Relaxed structures from a DFT study of Al(C2H5)3 adsorbed on Al/Sc-terminated Al3Sc(111) precovered with 16.4 Al per nm²

They can include metastable forms and reference structures, such as a clean host or a free molecule. Learned potentials proposed many of the starting structures, and made any amorphous part.

A slab (Al68C6H15Sc16), relaxed in rev-vdW-DF2 with the first 32 atoms held:
105
Lattice="11.5808 0 0 -5.7904 10.0292 0 0 0 27.5" pbc="T T F"
Sc 0 0 6
Al 2.895 0 6
Sc 5.79 0 6
Al 8.686 0 6
Al -1.448 2.507 6
Al 1.448 2.507 6
Al 4.343 2.507 6
Al 7.238 2.507 6
Sc -2.895 5.015 6
Al 0 5.015 6
Sc 2.895 5.015 6
Al 5.79 5.015 6
Al -4.343 7.522 6
Al -1.448 7.522 6
Al 1.448 7.522 6
Al 4.343 7.522 6
Al 1.448 0.836 8.364
Al 4.343 0.836 8.364
Al 7.238 0.836 8.364
Al 10.133 0.836 8.364
Sc 0 3.343 8.364
Al 2.895 3.343 8.364
Sc 5.79 3.343 8.364
Al 8.686 3.343 8.364
Al -1.448 5.85 8.364
Al 1.448 5.85 8.364
Al 4.343 5.85 8.364
Al 7.238 5.85 8.364
Sc -2.895 8.358 8.364
Al 0 8.358 8.364
Sc 2.895 8.358 8.364
Al 5.79 8.358 8.364
Al -0.003 1.69 10.709
Al 5.791 1.7 10.731
Al 1.428 4.173 10.727
Al 4.346 4.175 10.736
Sc -0.011 6.699 10.719
Al 2.895 6.685 10.721
Al -4.345 9.19 10.714
Al -1.462 9.196 10.698
Al 1.453 9.197 10.687
Al 4.33 9.191 10.734
Sc 2.901 1.676 10.775
Sc 8.683 1.673 10.771
Al -1.478 4.2 10.783
Al 7.248 4.193 10.808
Al -2.919 6.676 10.79
Sc 5.776 6.69 10.768
Sc 0.005 0.041 13.012
Sc 2.873 4.995 13.039
Al 1.483 7.503 13.026
Sc 0.026 10.003 12.983
Al 1.439 2.5 13.139
Al 0.004 5.05 13.1
Al -1.477 7.555 13.096
Al -2.873 10.001 13.093
Al -1.423 2.54 13.151
Al 7.238 2.467 13.193
Al 5.733 5.006 13.159
Al 4.368 7.535 13.245
Al -4.332 7.581 13.178
Al 2.887 9.994 13.162
Al 4.343 2.499 13.294
Sc 8.665 5.03 13.378
Al -1.377 9.446 15.416
Al -0.252 1.605 15.486
Al 1.474 5.905 15.469
Al 6.611 6.322 15.529
Al 1.178 8.498 15.466
Al 2.1 0.578 15.593
Al 6.696 1.059 15.613
Al 6.552 3.722 15.553
Al -0.62 4.232 15.645
Al -1.205 6.801 15.615
Al 5.908 8.827 15.615
Al 8.874 2.604 15.664
Al 1.958 3.276 15.674
Al 4.179 4.817 15.662
Al 3.445 9.983 15.867
Al 3.736 7.328 15.976
Al 4.332 2.14 16.172
Al 8.636 5.075 16.742
Al -3.302 8.105 16.903
H 0.21 5.653 18.556
H 5.481 5.8 18.809
H 5.781 4.062 18.899
C -3.281 8.522 18.873
H -5.052 9.801 18.884
H -2.56 9.356 18.973
H -0.262 7.272 19.091
Al -2.919 5.429 19.302
H 6.187 8.123 19.332
C -0.026 6.256 19.449
C -4.651 8.932 19.43
C 5.695 4.976 19.512
H -2.833 7.733 19.515
H 0.9 6.328 20.044
H 4.805 4.856 20.152
C -1.188 5.647 20.245
C 6.972 5.233 20.32
H -4.602 9.207 20.497
H -0.908 4.636 20.601
H 6.858 6.136 20.949
H 7.141 4.407 21.038
H -1.376 6.233 21.164

A slab (Al68C6H15Sc16), relaxed in rev-vdW-DF2 with the first 32 atoms held:
105
Lattice="11.5808 0 0 -5.7904 10.0292 0 0 0 27.5" pbc="T T F"
Sc 0 0 6
Al 2.895 0 6
Sc 5.79 0 6
Al 8.686 0 6
Al -1.448 2.507 6
Al 1.448 2.507 6
Al 4.343 2.507 6
Al 7.238 2.507 6
Sc -2.895 5.015 6
Al 0 5.015 6
Sc 2.895 5.015 6
Al 5.79 5.015 6
Al -4.343 7.522 6
Al -1.448 7.522 6
Al 1.448 7.522 6
Al 4.343 7.522 6
Al 1.448 0.836 8.364
Al 4.343 0.836 8.364
Al 7.238 0.836 8.364
Al 10.133 0.836 8.364
Sc 0 3.343 8.364
Al 2.895 3.343 8.364
Sc 5.79 3.343 8.364
Al 8.686 3.343 8.364
Al -1.448 5.85 8.364
Al 1.448 5.85 8.364
Al 4.343 5.85 8.364
Al 7.238 5.85 8.364
Sc -2.895 8.358 8.364
Al 0 8.358 8.364
Sc 2.895 8.358 8.364
Al 5.79 8.358 8.364
Al 5.776 1.684 10.734
Al -1.439 4.164 10.725
Al 1.418 4.182 10.731
Al 4.325 4.178 10.716
Al 7.224 4.168 10.694
Al -2.896 6.698 10.698
Al 2.884 6.712 10.724
Sc 5.797 6.688 10.714
Al -1.467 9.196 10.733
Al 1.449 9.195 10.722
Al -0.001 1.65 10.798
Sc 2.895 1.684 10.765
Sc 8.674 1.665 10.785
Sc -0.014 6.686 10.775
Al -4.359 9.223 10.779
Al 4.355 9.203 10.795
Sc 5.804 0.005 13.047
Sc 2.857 5.05 13.027
Al 5.726 5.007 13.04
Sc 8.638 5.008 12.979
Al 10.094 2.531 13.128
Al -4.293 7.545 13.06
Al 4.368 7.492 13.104
Al 1.453 7.565 13.093
Al 8.684 0.006 13.235
Al 4.32 2.507 13.231
Al 7.203 2.549 13.169
Al 1.432 2.561 13.155
Al -1.479 7.515 13.167
Al -2.864 10.001 13.187
Al -0.016 5.041 13.267
Sc 0.015 0.003 13.377
Al 2.099 1.215 15.512
Al -0.197 2.401 15.515
Al 8.991 3.582 15.504
Al 6.644 4.683 15.516
Al 4.279 5.756 15.492
Al -2.812 6.429 15.467
Al 6.355 7.596 15.546
Al 1.413 9.356 15.528
Al 4.548 0.395 15.613
Al 1.933 3.963 15.609
Al 1.762 6.615 15.575
Al 3.892 8.424 15.593
Al -0.658 7.833 15.747
Al 6.743 1.963 15.779
Al 4.327 3.066 16.018
Al 9.217 0.977 16.106
Al -0.444 5.127 16.13
Al -5.753 9.992 16.687
Al -3.111 8.834 16.854
H -2.174 7.543 18.591
H 3.868 7.855 18.608
H -0.772 9.642 18.578
H 0.609 2.389 18.916
H 6.129 6.707 18.898
C -2.626 8.515 18.883
H 2.343 2.097 19.06
Al -4.871 9.21 19.059
C -1.534 9.487 19.358
H 3.844 0.445 19.611
C 1.399 2.104 19.631
C 5.806 7.515 19.582
C 4.272 7.595 19.602
H -3.209 8.175 19.766
H 3.804 6.64 19.896
H -1.015 9.102 20.25
C 1.101 0.742 20.275
H 3.911 8.364 20.304
H 1.476 2.916 20.374
H 6.175 7.221 20.584
H 0.143 0.798 20.826
H 1.863 0.506 21.041

A slab (Al68C6H15Sc16), relaxed in rev-vdW-DF2 with the first 32 atoms held:
105
Lattice="11.5808 0 0 -5.7904 10.0292 0 0 0 27.5" pbc="T T F"
Sc 0 0 6
Al 2.895 0 6
Sc 5.79 0 6
Al 8.686 0 6
Al -1.448 2.507 6
Al 1.448 2.507 6
Al 4.343 2.507 6
Al 7.238 2.507 6
Sc -2.895 5.015 6
Al 0 5.015 6
Sc 2.895 5.015 6
Al 5.79 5.015 6
Al -4.343 7.522 6
Al -1.448 7.522 6
Al 1.448 7.522 6
Al 4.343 7.522 6
Al 1.448 0.836 8.364
Al 4.343 0.836 8.364
Al 7.238 0.836 8.364
Al 10.133 0.836 8.364
Sc 0 3.343 8.364
Al 2.895 3.343 8.364
Sc 5.79 3.343 8.364
Al 8.686 3.343 8.364
Al -1.448 5.85 8.364
Al 1.448 5.85 8.364
Al 4.343 5.85 8.364
Al 7.238 5.85 8.364
Sc -2.895 8.358 8.364
Al 0 8.358 8.364
Sc 2.895 8.358 8.364
Al 5.79 8.358 8.364
Al 5.776 1.687 10.73
Al -1.44 4.164 10.726
Al 1.414 4.181 10.729
Al 4.325 4.177 10.715
Al 7.226 4.169 10.693
Al -2.896 6.698 10.705
Al 2.882 6.711 10.721
Sc 5.797 6.688 10.717
Al -1.468 9.195 10.734
Al 1.446 9.196 10.716
Al -0.002 1.647 10.796
Sc 2.895 1.682 10.766
Sc 8.674 1.663 10.78
Sc -0.018 6.689 10.781
Al -4.361 9.221 10.78
Al 4.353 9.2 10.799
Sc 5.805 0.014 13.038
Sc 2.851 5.042 13.017
Al 5.725 5.007 13.035
Sc 8.645 5.004 12.985
Al 10.097 2.524 13.123
Al -4.285 7.54 13.066
Al 4.364 7.486 13.116
Al 1.455 7.567 13.087
Al 1.429 2.546 13.154
Al 4.317 2.511 13.24
Al 7.203 2.552 13.152
Al -1.464 7.515 13.224
Al -2.864 9.997 13.178
Al 2.892 10.028 13.233
Al -0.014 5.033 13.251
Sc -5.78 10.022 13.376
Al 2.077 1.151 15.513
Al -0.213 2.352 15.521
Al 8.966 3.532 15.498
Al 6.629 4.631 15.508
Al 4.268 5.695 15.483
Al -2.839 6.398 15.492
Al 1.74 6.549 15.543
Al 6.338 7.57 15.54
Al 1.38 9.281 15.502
Al 4.52 0.308 15.605
Al 1.938 3.901 15.584
Al 3.864 8.353 15.636
Al 6.713 1.893 15.727
Al -0.676 7.757 15.874
Al 9.187 0.918 16.061
Al 4.32 2.997 16.057
Al -0.459 5.059 16.101
Al 5.794 9.945 16.716
Al -3.152 8.799 16.911
H 5.413 6.551 18.329
H -0.709 9.503 18.594
H 0.851 2.619 18.736
H -2.257 7.523 18.718
H 2.562 2.208 18.859
C -2.648 8.541 18.925
H 6.905 6.202 19.216
Al -4.902 9.439 19.152
C 5.859 6.532 19.339
C -1.501 9.47 19.358
H 3.946 0.473 19.513
C 1.639 2.33 19.452
H -3.278 8.312 19.812
H 5.337 5.74 19.902
C 5.759 7.903 20.018
H 1.798 3.189 20.125
H 4.696 8.19 20.121
C 1.264 1.049 20.207
H -1.039 9.126 20.297
H 0.338 1.222 20.788
H 2.035 0.808 20.963
H 6.143 7.841 21.055

A slab (Al68C6H15Sc16), relaxed in rev-vdW-DF2 with the first 32 atoms held:
105
Lattice="11.5808 0 0 -5.7904 10.0292 0 0 0 27.5" pbc="T T F"
Sc 0 0 6
Al 2.895 0 6
Sc 5.79 0 6
Al 8.686 0 6
Al -1.448 2.507 6
Al 1.448 2.507 6
Al 4.343 2.507 6
Al 7.238 2.507 6
Sc -2.895 5.015 6
Al 0 5.015 6
Sc 2.895 5.015 6
Al 5.79 5.015 6
Al -4.343 7.522 6
Al -1.448 7.522 6
Al 1.448 7.522 6
Al 4.343 7.522 6
Al 1.448 0.836 8.364
Al 4.343 0.836 8.364
Al 7.238 0.836 8.364
Al 10.133 0.836 8.364
Sc 0 3.343 8.364
Al 2.895 3.343 8.364
Sc 5.79 3.343 8.364
Al 8.686 3.343 8.364
Al -1.448 5.85 8.364
Al 1.448 5.85 8.364
Al 4.343 5.85 8.364
Al 7.238 5.85 8.364
Sc -2.895 8.358 8.364
Al 0 8.358 8.364
Sc 2.895 8.358 8.364
Al 5.79 8.358 8.364
Al 0.003 1.696 10.713
Al 5.792 1.695 10.729
Al 1.425 4.177 10.731
Al 4.34 4.179 10.723
Al 2.88 6.689 10.712
Sc 5.774 6.683 10.743
Al -4.339 9.199 10.712
Al -1.459 9.195 10.71
Al 1.449 9.193 10.707
Al 4.323 9.193 10.735
Sc 2.908 1.686 10.78
Sc 8.681 1.664 10.753
Al -1.484 4.199 10.775
Al 7.25 4.187 10.779
Al -2.91 6.685 10.805
Sc -0.019 6.703 10.763
Sc 0.011 0.041 13
Sc 2.875 5.014 13.037
Sc 0.014 10.008 13.013
Al -1.434 2.537 13.104
Al 5.744 4.945 13.105
Al 0.007 5.034 13.1
Al 1.488 7.517 13.091
Al 7.174 7.543 13.102
Al 4.353 7.559 13.147
Al -2.872 9.992 13.075
Al 8.687 0.007 13.211
Al 1.439 2.501 13.17
Al 7.195 2.514 13.156
Al 4.329 2.488 13.348
Al -1.445 7.537 13.277
Sc 8.653 5.04 13.364
Al 1.883 0.432 15.495
Al 6.565 1.177 15.548
Al -0.515 1.541 15.503
Al 8.592 2.795 15.479
Al 1.457 5.755 15.5
Al 6.29 5.922 15.531
Al 1.136 8.518 15.54
Al 5.681 8.665 15.537
Al -1.4 9.438 15.464
Al -0.765 4.208 15.555
Al 4.105 4.451 15.581
Al -3.379 7.685 15.601
Al 1.71 3.116 15.829
Al 3.635 7.133 15.753
Al -0.927 6.851 16.047
Al 3.269 9.99 16.053
Al 4.062 1.912 16.205
Al -2.982 5.22 16.671
Al 6.353 3.517 16.966
H -0.484 3.401 18.575
H 5.324 1.185 18.727
H 7.128 7.306 18.837
H 9.065 1.887 18.859
H 4.923 3.679 18.881
C 5.946 3.27 19.003
Al 8.15 4.287 19.084
H 6.882 1.355 19.541
C 5.882 1.8 19.451
C 9.259 2.714 19.567
C -0.818 3.043 19.565
H 5.82 6.418 19.63
H -0.199 2.164 19.812
C 6.814 6.865 19.799
H 6.276 3.888 19.869
H -0.568 3.833 20.291
C 7.834 5.831 20.298
H 5.378 1.699 20.426
H -2.768 6.319 20.457
H 6.675 7.698 20.507
H 8.959 2.339 20.563
H 7.533 5.447 21.292

A slab (Al68C6H15Sc16), relaxed in rev-vdW-DF2 with the first 32 atoms held:
105
Lattice="11.5808 0 0 -5.7904 10.0292 0 0 0 27.5" pbc="T T F"
Sc 0 0 6
Al 2.895 0 6
Sc 5.79 0 6
Al 8.686 0 6
Al -1.448 2.507 6
Al 1.448 2.507 6
Al 4.343 2.507 6
Al 7.238 2.507 6
Sc -2.895 5.015 6
Al 0 5.015 6
Sc 2.895 5.015 6
Al 5.79 5.015 6
Al -4.343 7.522 6
Al -1.448 7.522 6
Al 1.448 7.522 6
Al 4.343 7.522 6
Al 1.448 0.836 8.364
Al 4.343 0.836 8.364
Al 7.238 0.836 8.364
Al 10.133 0.836 8.364
Sc 0 3.343 8.364
Al 2.895 3.343 8.364
Sc 5.79 3.343 8.364
Al 8.686 3.343 8.364
Al -1.448 5.85 8.364
Al 1.448 5.85 8.364
Al 4.343 5.85 8.364
Al 7.238 5.85 8.364
Sc -2.895 8.358 8.364
Al 0 8.358 8.364
Sc 2.895 8.358 8.364
Al 5.79 8.358 8.364
Al 5.776 1.685 10.732
Al -1.439 4.164 10.725
Al 1.415 4.181 10.729
Al 4.325 4.178 10.715
Al 7.225 4.168 10.692
Al -2.896 6.698 10.701
Al 2.884 6.712 10.722
Sc 5.797 6.688 10.716
Al -1.468 9.196 10.733
Al 1.448 9.196 10.718
Al -0.002 1.648 10.798
Sc 2.895 1.683 10.766
Sc 8.674 1.664 10.782
Sc -0.016 6.687 10.777
Al -4.36 9.222 10.781
Al 4.355 9.202 10.799
Sc 5.804 0.009 13.043
Sc 2.854 5.047 13.019
Al 5.725 5.006 13.034
Sc 8.641 5.004 12.98
Al 10.095 2.527 13.129
Al -4.29 7.542 13.064
Al 4.365 7.491 13.117
Al 1.453 7.566 13.091
Al 8.683 0 13.232
Al 4.318 2.509 13.235
Al 7.202 2.549 13.161
Al 1.431 2.553 13.154
Al -1.473 7.513 13.19
Al -2.864 9.998 13.182
Al -0.016 5.036 13.258
Sc 0.013 0 13.379
Al 2.088 1.17 15.511
Al -0.197 2.376 15.522
Al 8.985 3.56 15.504
Al 6.642 4.654 15.505
Al 4.279 5.72 15.48
Al -2.823 6.413 15.476
Al 6.354 7.587 15.545
Al 1.4 9.316 15.512
Al 4.539 0.351 15.615
Al 1.944 3.927 15.588
Al 1.754 6.577 15.558
Al 3.88 8.376 15.636
Al 6.735 1.926 15.755
Al -0.666 7.794 15.8
Al 4.331 3.029 16.039
Al 9.211 0.945 16.052
Al -0.444 5.091 16.118
Al 5.811 9.964 16.722
Al -3.126 8.81 16.897
H 5.279 6.671 18.363
H -0.649 9.353 18.593
H 1.094 2.651 18.696
H -2.3 7.455 18.674
H 2.774 2.133 18.833
C -2.637 8.488 18.903
H 6.781 6.234 19.192
Al -4.857 9.477 19.153
C 1.859 2.321 19.42
C 5.759 6.618 19.355
C -1.444 9.345 19.356
H 4.059 0.361 19.534
H -3.279 8.274 19.784
H 5.215 5.85 19.932
C 5.759 7.986 20.048
H 2.071 3.176 20.083
C 1.399 1.076 20.188
H 4.717 8.329 20.194
H -1.001 8.956 20.287
H 0.482 1.314 20.76
H 2.149 0.797 20.952
H 6.177 7.894 21.07

A slab (Al67Sc16), relaxed in rev-vdW-DF2 with the first 32 atoms held:
83
Lattice="11.5808 0 0 -5.7904 10.0292 0 0 0 27.5" pbc="T T F"
Sc 0 0 6
Al 2.895 0 6
Sc 5.79 0 6
Al 8.686 0 6
Al -1.448 2.507 6
Al 1.448 2.507 6
Al 4.343 2.507 6
Al 7.238 2.507 6
Sc -2.895 5.015 6
Al 0 5.015 6
Sc 2.895 5.015 6
Al 5.79 5.015 6
Al -4.343 7.522 6
Al -1.448 7.522 6
Al 1.448 7.522 6
Al 4.343 7.522 6
Al 1.448 0.836 8.364
Al 4.343 0.836 8.364
Al 7.238 0.836 8.364
Al 10.133 0.836 8.364
Sc 0 3.343 8.364
Al 2.895 3.343 8.364
Sc 5.79 3.343 8.364
Al 8.686 3.343 8.364
Al -1.448 5.85 8.364
Al 1.448 5.85 8.364
Al 4.343 5.85 8.364
Al 7.238 5.85 8.364
Sc -2.895 8.358 8.364
Al 0 8.358 8.364
Sc 2.895 8.358 8.364
Al 5.79 8.358 8.364
Sc 2.897 1.682 10.741
Al 5.783 1.693 10.713
Al -1.444 4.173 10.734
Al 1.415 4.184 10.717
Al 4.34 4.177 10.724
Al 7.237 4.176 10.718
Al -2.896 6.694 10.724
Al 2.881 6.701 10.717
Sc 5.792 6.682 10.73
Al -1.469 9.195 10.729
Al 1.447 9.195 10.716
Al -0.006 1.642 10.786
Sc 8.676 1.656 10.777
Sc -0.026 6.704 10.793
Al -4.371 9.213 10.771
Al 4.347 9.192 10.808
Sc 5.804 0.041 13.011
Sc -2.883 5.015 13.04
Sc 2.848 5.008 13.008
Al 1.422 2.507 13.134
Al 10.114 2.514 13.112
Al 5.739 5.023 13.121
Al -4.259 7.538 13.074
Al 4.352 7.472 13.131
Al 1.471 7.577 13.11
Al -2.882 9.999 13.101
Al 4.319 2.505 13.193
Al 7.219 2.557 13.151
Al 0.012 5.014 13.16
Al 8.666 0.005 13.282
Sc 5.79 10.002 13.355
Al -1.413 7.553 13.451
Al 4.331 0.006 15.483
Al 1.959 1.097 15.512
Al 8.727 3.363 15.487
Al 1.76 3.828 15.531
Al 4.116 5.633 15.534
Al -3.026 6.449 15.517
Al 6.143 7.529 15.49
Al 1.109 9.074 15.517
Al 6.499 1.727 15.607
Al -0.403 2.236 15.59
Al 1.556 6.456 15.555
Al 3.68 8.29 15.641
Al 6.481 4.6 15.704
Al -0.729 5 15.809
Al 4.155 2.874 15.979
Al 8.964 0.783 16.227
Al -0.894 7.598 16.623
Al 5.682 9.857 16.779
Al -3.402 8.768 16.945
